Relaxed point defects in AuO (C2/m)

Each is one defect in a periodic cell, named by the atoms that it adds and removes. Nearby atoms may have rearranged, and its site needn't be the most stable one. Unless it was free, the lattice is the bulk crystal's, which may come from another functional.

One interstitial Cd atom (Au30CdO30, charge +2), loosely relaxed in r2SCAN+rVV10:
61
Lattice="-7.4804 0 5.8141 -1.9895 7.6505 -6.2675 -1.9895 -7.6505 -6.2675" pbc="T T T"
Au -3.973 0.027 -12.485
O -4.923 0.023 -10.694
Au -7.704 -0.025 -9.603
Au -4.569 -1.509 -9.439
Au -4.638 1.551 -9.406
O -7.293 -1.538 -8.311
O -4.261 -3.051 -8.167
O -4.135 0.017 -8.181
O -4.264 3.097 -8.164
Au -8.286 -1.545 -6.565
Au -8.419 1.51 -6.539
Au -5.279 -3.054 -6.415
Au -5.094 0.015 -6.41
Au -5.178 3.023 -6.378
Au -2.124 -1.497 -6.276
Au -2.547 -4.671 -6.246
Au -2.145 1.526 -6.239
O -9.297 -1.519 -4.834
O -6.293 -3.086 -4.668
O -6.095 0.021 -4.674
O -9.302 1.556 -4.736
O -6.075 3.051 -4.578
O -5.756 6.066 -4.646
O -3.002 -1.511 -4.47
O -3.096 1.569 -4.461
O -2.973 4.63 -4.466
O -3.241 -4.59 -4.337
Au -9.086 -3.076 -3.56
Au -8.962 -0.01 -3.509
Au -5.94 -4.62 -3.38
Au -5.917 -1.546 -3.409
Au -8.833 3.043 -3.431
Au -5.772 1.502 -3.338
Au -5.651 4.556 -3.293
Au -2.629 -3.031 -3.183
Au -2.583 0.035 -3.24
Au -2.661 3.091 -3.198
O -8.688 -1.573 -2.255
O -8.94 -4.579 -2.202
O -8.637 1.468 -2.169
O -8.434 4.574 -2.163
O -5.539 -6.102 -2.059
O -5.942 -3.059 -2.076
O -1.969 -1.476 -2.062
O -5.442 -0.056 -2.113
O -2.255 1.558 -1.954
O -5.437 3 -2.014
Cd -7.586 -3.502 -0.492
Au -9.445 4.589 -0.412
Au -6.295 0.016 -0.294
Au -6.442 3.006 -0.282
Au -4.983 -2.462 -0.214
Au -3.191 1.514 -0.161
Au -2.549 -1.395 -0.103
O -6.829 -3.092 1.534
O -7.176 -0.052 1.503
O -7.429 3.006 1.466
O -4.122 1.457 1.617
Au -6.78 -1.546 2.814
Au -6.99 1.509 2.767
O -6.558 0.034 4.071

One interstitial Cd atom (Au30CdO30), loosely relaxed in r2SCAN+rVV10:
61
Lattice="-7.4804 0 5.8141 -1.9895 7.6505 -6.2675 -1.9895 -7.6505 -6.2675" pbc="T T T"
O -4.921 0.013 -10.697
Au -7.691 -0.014 -9.619
Au -4.553 -1.521 -9.442
Au -4.637 1.543 -9.405
O -7.279 -1.518 -8.323
O -4.253 -3.061 -8.162
O -4.109 0.014 -8.189
O -4.236 3.092 -8.168
Au -11.435 0.023 -6.662
Au -8.264 -1.511 -6.568
Au -8.432 1.545 -6.547
Au -5.293 -3.067 -6.424
Au -5.078 0.014 -6.422
Au -5.167 3.029 -6.386
Au -2.123 -1.5 -6.255
Au -2.57 -4.677 -6.221
Au -2.159 1.526 -6.227
O -9.25 -1.503 -4.82
O -6.326 -3.089 -4.688
O -6.103 0.015 -4.701
O -9.305 1.574 -4.74
O -5.725 6.082 -4.665
O -6.079 3.051 -4.597
O -3.033 -1.526 -4.461
O -2.955 4.612 -4.469
O -3.116 1.546 -4.448
O -3.287 -4.597 -4.318
Au -9.089 -3.066 -3.53
Au -8.946 0.013 -3.494
Au -5.975 -4.621 -3.399
Au -5.939 -1.547 -3.423
Au -5.789 1.499 -3.354
Au -8.823 3.059 -3.436
Au -5.638 4.563 -3.308
Au -2.635 -3.042 -3.179
Au -2.589 0.018 -3.232
Au -2.663 3.075 -3.191
O -8.955 -4.584 -2.163
O -8.669 -1.545 -2.223
O -8.64 1.501 -2.151
O -8.403 4.584 -2.163
O -5.549 -6.089 -2.068
O -5.953 -3.063 -2.089
O -1.934 -1.493 -2.07
O -5.457 -0.058 -2.124
O -5.489 2.999 -2.023
O -2.253 1.542 -1.946
Cd -7.594 -3.488 -0.504
Au -9.415 4.589 -0.41
Au -6.296 -0.009 -0.296
Au -6.481 2.988 -0.278
Au -4.982 -2.474 -0.222
Au -3.214 1.498 -0.17
Au -2.534 -1.399 -0.116
O -6.83 -3.076 1.521
O -7.167 -0.049 1.508
O -7.43 3 1.495
O -4.166 1.448 1.594
Au -6.751 -1.537 2.814
Au -6.992 1.505 2.794
O -6.516 0.03 4.093

One interstitial Cd atom (Au30CdO30, charge +1, atomic moments summing to 0.9 μB), relaxed in r2SCAN+rVV10:
61
Lattice="-7.4804 0 5.8141 -1.9895 7.6505 -6.2675 -1.9895 -7.6505 -6.2675" pbc="T T T"
Au -3.966 0.025 -12.48
O -4.923 0.02 -10.695
Au -7.702 -0.02 -9.611
Au -4.565 -1.514 -9.44
Au -4.636 1.549 -9.405
O -7.292 -1.529 -8.318
O -4.264 -3.055 -8.165
O -4.128 0.016 -8.183
O -4.249 3.095 -8.165
Au -8.283 -1.53 -6.569
Au -8.422 1.529 -6.543
Au -5.288 -3.059 -6.419
Au -5.09 0.014 -6.415
Au -5.169 3.025 -6.38
Au -2.125 -1.496 -6.267
Au -2.554 -4.674 -6.236
Au -2.144 1.525 -6.234
O -9.281 -1.513 -4.829
O -6.308 -3.088 -4.674
O -6.098 0.016 -4.684
O -9.3 1.566 -4.739
O -5.753 6.073 -4.659
O -6.074 3.049 -4.588
O -3.009 -1.517 -4.464
O -3.099 1.557 -4.457
O -2.968 4.622 -4.467
O -3.255 -4.591 -4.328
Au -9.091 -3.075 -3.549
Au -8.956 0 -3.505
Au -5.954 -4.619 -3.387
Au -5.929 -1.547 -3.412
Au -8.828 3.049 -3.432
Au -5.776 1.5 -3.344
Au -5.647 4.56 -3.301
Au -2.629 -3.034 -3.179
Au -2.584 0.029 -3.235
Au -2.663 3.084 -3.196
O -8.947 -4.584 -2.186
O -8.687 -1.561 -2.244
O -8.632 1.482 -2.162
O -8.422 4.578 -2.161
O -5.542 -6.096 -2.064
O -5.952 -3.061 -2.078
O -1.951 -1.481 -2.063
O -5.448 -0.058 -2.116
O -2.256 1.553 -1.951
O -5.45 3.001 -2.019
Cd -7.59 -3.49 -0.495
Au -9.436 4.588 -0.411
Au -6.295 0.002 -0.294
Au -6.451 2.997 -0.281
Au -4.978 -2.469 -0.225
Au -3.2 1.509 -0.165
Au -2.541 -1.391 -0.106
O -6.839 -3.086 1.531
O -7.172 -0.054 1.506
O -7.426 2.998 1.475
O -4.139 1.457 1.607
Au -6.767 -1.544 2.815
Au -6.991 1.505 2.778
O -6.542 0.03 4.082
